Relaxed structures from a DFT study of interstitial H at the coincidence interface of B20 CoSi(001) with O-terminated α-quartz SiO2(0001)

They can include metastable forms and reference structures, such as a clean host or a free molecule. Learned potentials proposed many of the starting structures, and made any amorphous part.

A periodic cell (Co81HO84Si116), relaxed in r2SCAN with the first 53 atoms held:
282
Lattice="8.7644 0 0 -4.3822 17.5288 0 0.4487 0.4788 22.386" pbc="T T T"
Si 4.961 2.106 0.055
Si 5.24 7.024 0.192
Co 1.742 8.999 0.379
Si 0.798 11.449 0.407
Si 0.875 2.585 0.453
Si -3.545 15.672 0.505
Si 0.904 15.664 0.513
Co 1.72 0.313 0.612
Co 6.08 4.742 0.554
Co 1.71 4.808 0.555
Si 0.775 6.864 0.585
Co 6.117 9.206 0.722
Co 1.696 13.531 0.729
Co 6.09 0.322 0.773
Co -2.66 13.545 0.801
Si -0.496 4.602 1.247
Si 8.269 0.207 1.279
Si -0.508 8.976 1.32
Si 3.877 13.313 1.329
Si 3.868 0.141 1.441
Co 3.057 2.437 1.383
Si 3.843 4.599 1.356
Co -1.408 6.84 1.446
Co 3.075 6.915 1.446
Si 3.875 9.056 1.356
Co -1.292 11.284 1.366
Si -0.504 13.457 1.439
Co 7.423 2.461 1.516
Co 2.893 11.208 1.535
Co -1.381 15.606 1.588
Co 3.031 15.618 1.562
Si 5.923 9.866 20.24
Si 1.779 1.91 20.289
Si 1.935 6.838 20.293
Si 1.665 12.05 20.29
Si -2.712 14.77 20.303
Si 1.408 17.558 20.334
Si 5.902 5.007 20.362
O 5.599 11.293 20.96
O 2.257 5.487 21.055
O 2.32 0.68 21.152
O 5.605 1.396 21.216
O 0.958 2.953 21.24
O -2.026 13.551 21.185
O 5.63 6.295 21.336
O 5.339 15.816 21.296
O 1.158 16.252 21.252
O 1.503 8 21.426
O 6.083 8.739 21.401
O 1.635 10.843 21.438
O 1.351 13.187 21.415
O 6.093 3.86 21.544
Si -2.283 12.115 22.076
Co 0.833 1.567 2.687
Co 5.188 1.59 2.74
Si 1.705 3.798 2.69
Si 6.033 3.792 2.654
Co 0.836 5.943 2.709
Co 5.182 5.954 2.684
Si 1.688 8.201 2.691
Si 6.038 8.173 2.728
Co 0.756 10.287 2.694
Co 5.197 10.339 2.79
Si -2.734 12.513 2.777
Si 1.662 12.568 2.793
Co 0.804 14.726 2.842
Co 5.152 14.71 2.782
Si -2.722 16.946 2.783
Si 1.685 16.943 2.814
Si -1.334 5.95 3.523
Si 3.064 5.976 3.54
Si -1.355 10.355 3.543
Si 3.05 1.591 3.561
Si 7.437 1.592 3.573
Co -0.408 3.724 3.597
Co 3.933 3.714 3.604
Co -0.444 8.098 3.615
Co 3.938 8.119 3.635
Si 3.044 10.356 3.585
Si -1.351 14.735 3.644
Si 3.04 14.735 3.635
Co -0.459 12.482 3.672
Co 3.913 12.482 3.686
Co -0.453 16.876 3.701
Co 3.943 16.89 3.672
Co 1.735 0.278 4.934
Co 6.125 0.267 4.946
Co 1.755 4.634 4.872
Co 6.126 4.625 4.857
Si 0.881 6.779 4.921
Si 5.252 6.764 4.915
Co 1.732 9.032 4.885
Co 6.099 9.023 4.895
Co -2.658 13.409 4.944
Si 0.868 2.401 4.957
Si 5.253 2.4 4.951
Si 0.859 11.166 4.963
Si 5.242 11.171 4.99
Co 1.729 13.407 4.973
Si -3.541 15.561 5.009
Si 0.86 15.572 5.037
Si -0.502 4.597 5.72
Si 3.887 4.576 5.738
Si -0.528 8.982 5.737
Si 3.852 0.215 5.844
Si 8.24 0.221 5.811
Co 3.009 2.43 5.837
Co 7.394 2.451 5.821
Co -1.376 6.823 5.757
Co 3.014 6.829 5.796
Si 3.867 8.978 5.768
Co -1.38 11.217 5.839
Si -0.508 13.365 5.807
Si 3.863 13.356 5.822
Co 2.972 11.229 5.854
Co -1.399 15.633 5.866
Co 2.99 15.625 5.871
Co 0.768 1.535 7.111
Co 5.191 1.514 7.082
Si 1.693 3.74 7.118
Co 0.841 5.909 7.056
Co 5.197 5.91 7.051
Si 1.699 8.129 7.134
Si 6.058 8.145 7.09
Co 0.818 10.243 7.065
Co 5.163 10.288 7.114
Co 0.808 14.694 7.142
Co 5.159 14.689 7.139
Si 6.093 3.723 7.178
Si -2.718 12.528 7.194
Si -2.722 16.927 7.218
Si 1.655 16.944 7.348
Si 1.657 12.489 7.353
Co 3.947 3.739 7.924
Co -0.417 3.8 7.929
Si 3.052 5.944 7.928
Si -1.29 6.003 7.902
Co -0.443 8.092 7.929
Si 2.999 10.296 7.936
Si -1.363 14.653 7.869
Si 2.929 14.674 7.922
Si 7.387 1.502 8.036
Co 3.902 8.072 8.036
Si -1.24 10.413 8.027
Co 3.915 12.504 8.04
Co -0.525 12.563 8.02
Co 3.898 16.903 8.044
Si 3.145 1.593 8.082
Co -0.505 16.854 8.18
Co 6.168 4.766 9.18
Co 6.15 9.042 9.167
Co 1.6 0.356 9.257
Co 1.702 4.648 9.252
Si 5.307 6.813 9.32
Co -2.685 13.319 9.337
Si 0.839 6.804 9.417
Co 1.781 8.909 9.387
Co 0.712 11.094 9.443
Si 5.258 11.101 9.448
Si 0.721 2.441 9.488
Co 1.905 16.029 9.514
Co 5.367 0.828 9.593
Co 1.915 13.318 9.611
Co 4.142 14.834 9.695
Co 7.096 2.769 9.794
Si -2.57 15.666 9.784
Si 4.045 4.67 9.922
Co -0.453 14.755 9.885
Si -0.487 9.117 9.985
Co 2.948 11.071 9.987
Co 3.032 2.523 10.102
Co -1.307 6.998 10.126
Si 4.03 9.022 10.146
Si -0.496 4.746 10.165
Co 2.991 6.675 10.217
Si 4.041 16.957 10.337
Si -0.776 12.553 10.383
H 1.633 17.262 10.528
Si -0.953 17.733 10.497
Si 4.099 12.871 10.636
Si 1.697 14.738 11.282
Si 5.732 2.095 11.379
Si 1.921 5.084 11.405
Si 1.603 9.997 11.412
O 4.048 8.058 11.575
O 3.982 17.579 11.846
O 0.229 4.944 11.883
O 4.313 2.715 12.017
O 7.15 6.793 11.985
O -1.16 12.169 11.956
O 0.174 15.016 11.951
O -1.131 17.218 12.078
O 0.147 9.941 12.221
O 4.313 12.728 12.264
O 6.586 1.782 12.75
O 2.528 14.657 12.69
O 2.554 4.488 12.777
O 2.506 9.72 12.77
Si -0.664 5.972 12.931
Si -0.459 16.083 13.026
Si 7.938 0.951 13.118
Si 3.63 8.604 13.073
Si -0.531 11.167 13.06
Si 3.68 3.463 13.327
Si 3.666 13.723 13.36
O 0.375 1.937 13.588
O 0.483 6.832 13.673
O 4.878 9.285 13.797
O 0.564 12.009 13.895
O 4.802 14.684 13.943
O 0.659 16.813 13.914
O 7.373 4.99 13.985
O 3.028 7.416 13.985
O -1.565 10.45 14.044
O -1.443 15.259 13.999
O 4.806 4.293 14.095
O 2.942 2.364 14.233
O 3.171 17.521 14.359
O 3.021 12.825 14.527
Si 1.456 2.043 14.802
Si 1.645 7.063 14.765
Si 6.045 9.664 14.833
Si 6.151 4.567 14.948
Si -2.66 14.657 14.879
Si 1.778 17.078 15.048
Si 1.635 12.231 15.085
O -2.391 13.156 15.442
O 1.506 0.614 15.52
O 6.572 8.303 15.537
O 1.864 5.728 15.628
O 6.542 3.211 15.722
O 1.216 8.286 15.724
O 1.079 3.212 15.849
O 1.982 10.819 15.767
O 2.072 15.705 15.833
O 5.64 0.727 16.032
O 5.848 5.774 15.974
O 5.516 10.681 15.97
O 1.034 13.28 16.165
O -2.957 15.574 16.16
Si 5.886 12.123 16.603
Si 1.439 4.561 16.664
Si 6.117 7.213 16.651
Si 1.481 9.576 16.652
Si -3.008 17.08 16.719
Si 6.008 2.114 16.79
Si 1.471 14.66 16.905
O 4.734 7.697 17.332
O 4.534 12.627 17.326
O 0.098 9.988 17.372
O 4.7 2.701 17.524
O 0.103 4.972 17.473
O 4.354 17.247 17.506
O 0.162 15.32 17.564
O 2.697 4.387 17.657
O 2.623 9.262 17.737
O -1.675 11.946 17.682
O -1.709 17.266 17.652
O 7.195 1.86 17.847
O 7.285 7.07 17.761
O 2.617 14.343 18.001
Si 3.823 8.45 18.43
Si -0.635 10.957 18.43
Si 3.784 3.574 18.53
Si -0.534 6.005 18.541
Si 3.783 13.367 18.546
Si -0.67 16.362 18.486
Si 8.167 0.795 18.583
O 0.7 1.549 19.133
O 0.346 17.438 19.129
O 4.731 9.517 19.235
O 0.462 11.841 19.234
O 4.745 4.627 19.328
O 0.655 6.79 19.283
O 4.904 14.191 19.341
O 3.212 7.385 19.46
O -1.436 10.006 19.465
O 3.053 12.267 19.506
O -1.499 15.438 19.507
O 3.048 2.627 19.577
O 7.299 5.192 19.591
O 2.912 17.576 19.721

A periodic cell (Co81HO84Si116), relaxed in r2SCAN with the first 53 atoms held:
282
Lattice="8.7644 0 0 -4.3822 17.5288 0 0.4487 0.4788 22.386" pbc="T T T"
Si 4.961 2.106 0.055
Si 5.24 7.024 0.192
Co 1.742 8.999 0.379
Si 0.798 11.449 0.407
Si 0.875 2.585 0.453
Si -3.545 15.672 0.505
Si 0.904 15.664 0.513
Co 1.72 0.313 0.612
Co 6.08 4.742 0.554
Co 1.71 4.808 0.555
Si 0.775 6.864 0.585
Co 6.117 9.206 0.722
Co 1.696 13.531 0.729
Co 6.09 0.322 0.773
Co -2.66 13.545 0.801
Si -0.496 4.602 1.247
Si 8.269 0.207 1.279
Si -0.508 8.976 1.32
Si 3.877 13.313 1.329
Si 3.868 0.141 1.441
Co 3.057 2.437 1.383
Si 3.843 4.599 1.356
Co -1.408 6.84 1.446
Co 3.075 6.915 1.446
Si 3.875 9.056 1.356
Co -1.292 11.284 1.366
Si -0.504 13.457 1.439
Co 7.423 2.461 1.516
Co 2.893 11.208 1.535
Co -1.381 15.606 1.588
Co 3.031 15.618 1.562
Si 5.923 9.866 20.24
Si 1.779 1.91 20.289
Si 1.935 6.838 20.293
Si 1.665 12.05 20.29
Si -2.712 14.77 20.303
Si 1.408 17.558 20.334
Si 5.902 5.007 20.362
O 5.599 11.293 20.96
O 2.257 5.487 21.055
O 2.32 0.68 21.152
O 5.605 1.396 21.216
O 0.958 2.953 21.24
O -2.026 13.551 21.185
O 5.63 6.295 21.336
O 5.339 15.816 21.296
O 1.158 16.252 21.252
O 1.503 8 21.426
O 6.083 8.739 21.401
O 1.635 10.843 21.438
O 1.351 13.187 21.415
O 6.093 3.86 21.544
Si -2.283 12.115 22.076
Co 0.839 1.568 2.687
Co 5.191 1.59 2.739
Si 1.707 3.799 2.692
Si 6.034 3.793 2.655
Co 0.837 5.943 2.711
Co 5.182 5.953 2.687
Si 1.687 8.199 2.694
Si 6.038 8.172 2.729
Co 0.756 10.285 2.695
Co 5.198 10.338 2.792
Si -2.732 12.512 2.777
Si 1.662 12.564 2.792
Co 0.807 14.725 2.839
Co 5.156 14.71 2.781
Si -2.719 16.947 2.783
Si 1.689 16.943 2.812
Si -1.334 5.95 3.526
Si 3.063 5.976 3.543
Si -1.355 10.355 3.545
Si 3.053 1.591 3.561
Si 7.444 1.591 3.569
Co -0.406 3.727 3.597
Co 3.932 3.715 3.607
Co -0.445 8.096 3.619
Co 3.938 8.117 3.638
Si 3.044 10.353 3.586
Si -1.347 14.735 3.643
Si 3.045 14.731 3.63
Co -0.458 12.48 3.672
Co 3.915 12.478 3.685
Co -0.447 16.879 3.701
Co 3.948 16.888 3.671
Co 1.744 0.28 4.938
Co 6.134 0.265 4.944
Si 5.255 2.4 4.946
Co 1.755 4.634 4.878
Co 6.124 4.627 4.861
Si 0.878 6.777 4.928
Si 5.251 6.764 4.921
Co 1.731 9.03 4.888
Co 6.101 9.022 4.899
Co -2.654 13.408 4.944
Si 0.877 2.404 4.954
Si 0.858 11.163 4.965
Si 5.247 11.171 4.992
Co 1.737 13.398 4.968
Si -3.529 15.562 5.007
Si 0.87 15.563 5.027
Si -0.503 4.596 5.726
Si 3.886 4.577 5.743
Si -0.53 8.981 5.743
Si 3.862 0.22 5.844
Si 8.257 0.209 5.816
Co 3.019 2.428 5.848
Co 7.398 2.459 5.797
Co -1.379 6.818 5.766
Co 3.013 6.827 5.802
Si 3.866 8.975 5.771
Si -0.502 13.37 5.806
Si 3.873 13.354 5.82
Co -1.376 11.225 5.851
Co 2.972 11.222 5.853
Co -1.385 15.639 5.855
Co 3.005 15.611 5.863
Co 0.78 1.538 7.106
Co 5.214 1.517 7.083
Si 1.692 3.739 7.128
Co 0.829 5.901 7.068
Co 5.197 5.905 7.063
Si 1.693 8.126 7.138
Si 6.057 8.144 7.097
Co 0.816 10.244 7.069
Co 5.164 10.286 7.113
Co 0.837 14.682 7.131
Co 5.166 14.712 7.147
Si 6.09 3.725 7.179
Si -2.72 12.537 7.195
Si -2.709 16.933 7.222
Si 1.687 16.949 7.269
Si 1.658 12.485 7.357
Si 7.393 1.522 7.95
Co 3.945 3.744 7.933
Si 3.041 5.947 7.932
Si 7.463 5.993 7.919
Co -0.45 8.09 7.933
Si 2.996 10.29 7.934
Si -1.36 14.673 7.856
Si 2.981 14.66 7.934
Co -0.431 3.771 7.954
Co 3.899 8.07 8.043
Si -1.238 10.424 8.037
Co 3.915 12.476 8.014
Co -0.53 12.594 8.034
Si 3.179 1.594 8.103
Co 3.9 16.915 8.095
Co -0.465 16.85 8.165
Co 1.668 0.388 9.243
Co 6.167 4.73 9.204
Co 6.143 9.052 9.168
Co 1.696 4.649 9.265
Si 5.31 6.808 9.325
Co -2.73 13.364 9.336
Si 0.827 6.808 9.425
Co 1.771 8.919 9.387
Si 5.248 11.119 9.447
Co 1.794 16.004 9.387
Si 0.736 2.44 9.497
Co 0.687 11.105 9.46
Co 1.922 13.354 9.583
Co 5.28 0.836 9.688
Si -2.626 15.701 9.7
Co 7.149 2.625 9.82
Co 4.015 15.008 9.804
H 0.381 16.754 9.807
Si 4.036 4.701 9.922
Co -0.431 14.666 9.854
Si -0.497 9.116 9.987
Co 2.941 11.088 9.973
Co 3.017 2.562 10.127
Co -1.318 6.997 10.128
Si 4.02 9.037 10.143
Si -0.518 4.723 10.161
Co 2.976 6.687 10.22
Si 3.172 17.688 10.166
Si -0.852 12.525 10.393
Si 4.073 12.942 10.569
Si 3.314 0.37 10.681
Si 1.701 14.8 11.252
Si 5.675 2.163 11.412
Si 1.885 5.115 11.414
Si 1.58 10.02 11.407
O 4.037 8.077 11.574
O 3.782 17.711 11.723
O 0.19 4.941 11.881
O 0.174 15.101 11.912
O 4.283 2.87 12.013
O 7.128 6.811 11.986
O -1.218 12.143 11.97
O 0.136 9.938 12.238
O 4.278 12.765 12.2
O -1.242 17.232 12.184
O 2.522 14.703 12.668
O 6.504 1.904 12.815
O 2.507 4.569 12.815
O 2.509 9.761 12.754
Si -0.702 5.972 12.932
Si -0.487 16.08 13.05
Si 7.854 1.017 13.085
Si 3.61 8.626 13.069
Si -0.558 11.157 13.07
Si 3.647 13.737 13.324
Si 3.628 3.537 13.355
O 0.335 1.944 13.565
O 0.445 6.816 13.691
O 4.856 9.283 13.815
O 0.527 12.02 13.897
O 4.796 14.668 13.93
O 0.619 16.817 13.942
O 7.316 4.988 13.968
O 2.987 7.435 13.963
O -1.433 15.191 13.998
O -1.58 10.437 14.061
O 2.896 2.38 14.191
O 4.74 4.329 14.176
O 3.131 17.534 14.299
O 2.995 12.824 14.475
Si 1.417 2.052 14.778
Si 1.621 7.067 14.764
Si 6.029 9.653 14.847
Si -2.673 14.635 14.874
Si 6.127 4.569 14.971
Si 1.77 17.082 15.043
Si 1.621 12.236 15.068
O -2.412 13.139 15.448
O 1.485 0.626 15.506
O 6.564 8.29 15.54
O 1.865 5.74 15.633
O 6.536 3.206 15.72
O 1.199 8.293 15.723
O 1.974 10.824 15.75
O 1.057 3.226 15.828
O 2.089 15.71 15.824
O 5.649 0.723 16.043
O 5.866 5.765 16.019
O 5.505 10.664 15.993
O -2.964 15.58 16.137
O 1.045 13.289 16.157
Si 1.475 9.585 16.644
Si 5.872 12.111 16.615
Si 1.431 4.565 16.657
Si 6.118 7.216 16.671
Si -3.012 17.084 16.703
Si 6.009 2.114 16.796
Si 1.478 14.669 16.898
O 4.729 7.703 17.336
O 4.52 12.623 17.327
O 0.095 10.001 17.368
O 4.7 2.7 17.527
O 0.096 4.982 17.467
O 4.354 17.249 17.499
O 2.687 4.374 17.65
O 0.167 15.33 17.552
O -1.708 17.266 17.631
O 2.621 9.271 17.727
O -1.686 11.948 17.693
O 7.285 7.089 17.783
O 7.199 1.866 17.851
O 2.617 14.352 18.002
Si 3.817 8.459 18.429
Si -0.638 10.96 18.433
Si 3.781 3.575 18.53
Si -0.536 6.009 18.544
Si 3.779 13.37 18.548
Si -0.672 16.365 18.477
Si 8.168 0.794 18.581
O 0.703 1.545 19.132
O 0.341 17.438 19.131
O 4.728 9.523 19.236
O 0.46 11.843 19.236
O 4.743 4.629 19.327
O 0.656 6.788 19.286
O 4.903 14.19 19.342
O 3.207 7.394 19.459
O -1.435 10.004 19.466
O 3.051 12.269 19.507
O -1.505 15.439 19.495
O 3.048 2.629 19.579
O 7.299 5.189 19.59
O 2.91 17.574 19.716

A periodic cell (Co81HO84Si116, net moment 21 μB), relaxed in r2SCAN with the first 53 atoms held:
282
Lattice="8.7644 0 0 -4.3822 17.5288 0 0.4487 0.4788 22.386" pbc="T T T"
Si 4.961 2.106 0.055
Si 5.24 7.024 0.192
Co 1.742 8.999 0.379
Si 0.798 11.449 0.407
Si 0.875 2.585 0.453
Si -3.545 15.672 0.505
Si 0.904 15.664 0.513
Co 1.72 0.313 0.612
Co 6.08 4.742 0.554
Co 1.71 4.808 0.555
Si 0.775 6.864 0.585
Co 6.117 9.206 0.722
Co 1.696 13.531 0.729
Co 6.09 0.322 0.773
Co -2.66 13.545 0.801
Si -0.496 4.602 1.247
Si 8.269 0.207 1.279
Si -0.508 8.976 1.32
Si 3.877 13.313 1.329
Si 3.868 0.141 1.441
Co 3.057 2.437 1.383
Si 3.843 4.599 1.356
Co -1.408 6.84 1.446
Co 3.075 6.915 1.446
Si 3.875 9.056 1.356
Co -1.292 11.284 1.366
Si -0.504 13.457 1.439
Co 7.423 2.461 1.516
Co 2.893 11.208 1.535
Co -1.381 15.606 1.588
Co 3.031 15.618 1.562
Si 5.923 9.866 20.24
Si 1.779 1.91 20.289
Si 1.935 6.838 20.293
Si 1.665 12.05 20.29
Si -2.712 14.77 20.303
Si 1.408 17.558 20.334
Si 5.902 5.007 20.362
O 5.599 11.293 20.96
O 2.257 5.487 21.055
O 2.32 0.68 21.152
O 5.605 1.396 21.216
O 0.958 2.953 21.24
O -2.026 13.551 21.185
O 5.63 6.295 21.336
O 5.339 15.816 21.296
O 1.158 16.252 21.252
O 1.503 8 21.426
O 6.083 8.739 21.401
O 1.635 10.843 21.438
O 1.351 13.187 21.415
O 6.093 3.86 21.544
Si -2.283 12.115 22.076
Co 0.813 1.569 2.697
Co 5.18 1.576 2.747
Si 1.7 3.8 2.693
Si 6.032 3.772 2.683
Co 0.805 5.926 2.731
Co 5.168 5.916 2.716
Si 6.024 8.149 2.748
Si 1.685 8.173 2.708
Co 0.768 10.277 2.669
Co 5.172 10.331 2.794
Si -2.739 12.51 2.776
Si 1.655 12.559 2.798
Co 5.145 14.697 2.799
Si -2.723 16.948 2.778
Si 1.69 16.936 2.811
Co 0.789 14.713 2.851
Si -1.341 5.961 3.535
Si -1.371 10.346 3.538
Si 3.039 1.594 3.559
Si 7.431 1.584 3.572
Co -0.426 3.713 3.643
Co 3.93 3.715 3.622
Si 3.04 5.971 3.554
Co -0.44 8.109 3.634
Co 3.923 8.104 3.649
Si 3.03 10.343 3.588
Si -1.362 14.731 3.642
Si 3.035 14.738 3.633
Co -0.454 12.467 3.671
Co 3.906 12.48 3.712
Co -0.433 16.877 3.711
Co 3.942 16.89 3.681
Co 1.726 0.288 4.923
Co 6.113 0.29 4.948
Co 1.735 4.638 4.886
Co 6.122 4.629 4.855
Si 0.854 6.772 4.949
Si 5.231 6.765 4.947
Co 6.082 9.019 4.907
Co 1.711 9.051 4.895
Co -2.676 13.414 4.94
Si 0.87 2.408 4.97
Si 5.228 2.409 4.959
Si 0.83 11.163 4.987
Si 5.234 11.167 4.997
Co 1.724 13.398 4.958
Si -3.55 15.561 5.015
Si 0.848 15.562 5.063
Si 3.841 0.215 5.849
Si 8.239 0.213 5.834
Co 3.01 2.432 5.846
Co 7.353 2.47 5.805
Si -0.513 4.609 5.756
Si 3.863 4.582 5.764
Co -1.392 6.823 5.785
Co 2.984 6.829 5.815
Si -0.549 8.984 5.763
Si 3.843 8.963 5.791
Co -1.396 11.215 5.844
Si -0.511 13.363 5.809
Si 3.853 13.375 5.838
Co -1.407 15.639 5.841
Co 2.935 11.24 5.88
Co 2.975 15.624 5.872
Co 0.773 1.545 7.103
Co 5.202 1.505 7.089
Si 1.683 3.74 7.143
Co 0.822 5.905 7.097
Co 5.179 5.893 7.078
Si 6.035 8.136 7.117
Co 0.813 10.239 7.093
Co 5.117 10.289 7.12
Si 6.079 3.733 7.213
Si 1.684 8.125 7.17
Si -2.745 12.529 7.187
Co 0.815 14.691 7.197
Co 5.147 14.714 7.163
Si -2.727 16.94 7.232
Si 1.659 16.941 7.336
Si 1.64 12.501 7.403
Si -1.396 14.644 7.812
Si 7.447 5.995 7.944
Si 7.395 1.536 7.972
Co 3.93 3.72 7.972
Co -0.434 3.789 7.96
Si 3.029 5.948 7.952
Co -0.466 8.102 7.953
Si 2.973 10.309 7.998
Si -1.268 10.401 8.018
Co 3.904 12.463 8.02
Co -0.561 12.566 8.018
Si 2.984 14.706 7.958
Si 3.143 1.588 8.054
Co 3.883 8.078 8.075
Co 3.895 16.934 8.096
Co -0.516 16.812 8.25
Co 6.157 4.727 9.25
Co 6.119 9.061 9.179
Co 1.702 0.438 9.27
Co 1.701 4.633 9.293
Si 5.303 6.82 9.342
Co -2.732 13.408 9.345
Co 1.739 8.929 9.412
Si 0.687 2.435 9.527
Si 0.809 6.807 9.451
Co 0.635 11.146 9.521
Si 5.218 11.116 9.466
Co 1.759 16.009 9.465
Co 5.463 0.861 9.635
Co 2.005 13.417 9.619
Si -2.537 15.747 9.626
Co 7.151 2.681 9.844
Co -0.257 14.526 9.76
Co 4.096 15.115 9.847
Si 4.028 4.729 9.937
Si -0.53 9.109 10.014
Co -1.333 6.991 10.145
Co 2.956 11.079 10.084
Co 3.03 2.508 10.223
Si -0.509 4.732 10.201
Co 2.961 6.694 10.241
Si 4.022 9.031 10.179
Si 3.249 17.678 10.201
Si -1.108 12.347 10.39
Si -0.832 17.656 10.523
H 1.758 12.086 10.628
Si 4.132 12.97 10.58
Si 1.668 14.818 11.323
Si 5.713 2.162 11.424
Si 1.887 5.121 11.44
Si 1.649 9.877 11.471
O 4.062 8.037 11.593
O 3.825 17.706 11.766
O 0.2 4.953 11.917
O 4.276 2.827 11.994
O 7.124 6.812 12.026
O -1.319 12.079 12.011
O 0.185 14.877 12.082
O -1.13 17.08 12.061
O 0.188 9.983 12.247
O 4.309 12.821 12.215
O 2.628 14.805 12.646
O 6.505 1.876 12.841
O 2.527 4.553 12.827
O 2.499 9.611 12.856
Si -0.679 5.999 12.962
Si 7.87 1.012 13.118
Si 3.669 8.533 13.114
Si -0.553 11.151 13.097
Si -0.458 16.007 13.077
Si 3.65 3.516 13.35
Si 3.671 13.782 13.342
O 0.347 1.949 13.592
O 0.502 6.849 13.672
O 4.912 9.243 13.815
O 0.504 12.07 13.892
O 0.638 16.806 13.937
O 7.369 5.028 14.036
O 3.08 7.339 14.027
O 4.806 14.685 14.002
O 4.796 4.303 14.126
O -1.513 10.382 14.114
O -1.438 15.231 14.082
O 2.917 2.373 14.206
O 3.147 17.537 14.336
O 2.965 12.856 14.451
Si 1.442 2.026 14.797
Si 1.662 7.041 14.777
Si 6.064 9.619 14.871
Si -2.664 14.634 14.941
Si 6.146 4.566 14.979
Si 1.604 12.259 15.063
Si 1.773 17.081 15.053
O 1.513 0.579 15.486
O -2.402 13.122 15.469
O 1.826 5.696 15.632
O 6.583 8.255 15.569
O 6.546 3.199 15.726
O 1.259 8.279 15.73
O 1.949 10.837 15.728
O 2.091 15.711 15.836
O 1.08 3.17 15.879
O 5.639 0.721 16.049
O 5.824 5.742 16.034
O 5.513 10.643 15.992
O 1.036 13.298 16.168
O -2.96 15.55 16.224
Si 1.487 9.591 16.636
Si 5.873 12.089 16.626
Si 1.418 4.535 16.678
Si 6.103 7.187 16.69
Si -3.01 17.08 16.72
Si 5.999 2.114 16.8
Si 1.476 14.674 16.91
O 4.718 7.702 17.339
O 4.517 12.604 17.331
O 0.101 9.983 17.367
O 4.684 2.709 17.513
O 0.077 4.945 17.479
O 4.347 17.276 17.491
O 0.166 15.34 17.56
O 2.678 4.389 17.672
O 2.638 9.31 17.724
O -1.687 11.926 17.703
O -1.712 17.286 17.654
O 7.265 7.052 17.804
O 7.176 1.872 17.872
O 2.618 14.346 18.008
Si 3.815 8.473 18.429
Si -0.628 10.945 18.436
Si 3.779 3.58 18.533
Si 3.782 13.365 18.55
Si -0.675 16.373 18.485
Si 8.16 0.805 18.586
Si -0.534 5.985 18.556
O 0.696 1.554 19.137
O 0.342 17.445 19.134
O 4.734 9.534 19.229
O 0.47 11.841 19.224
O 4.752 4.634 19.316
O 0.667 6.773 19.268
O 4.908 14.188 19.336
O 3.2 7.414 19.46
O -1.426 9.999 19.478
O 3.057 12.27 19.518
O -1.504 15.442 19.5
O 3.051 2.631 19.584
O 7.317 5.175 19.622
O 2.912 17.569 19.719
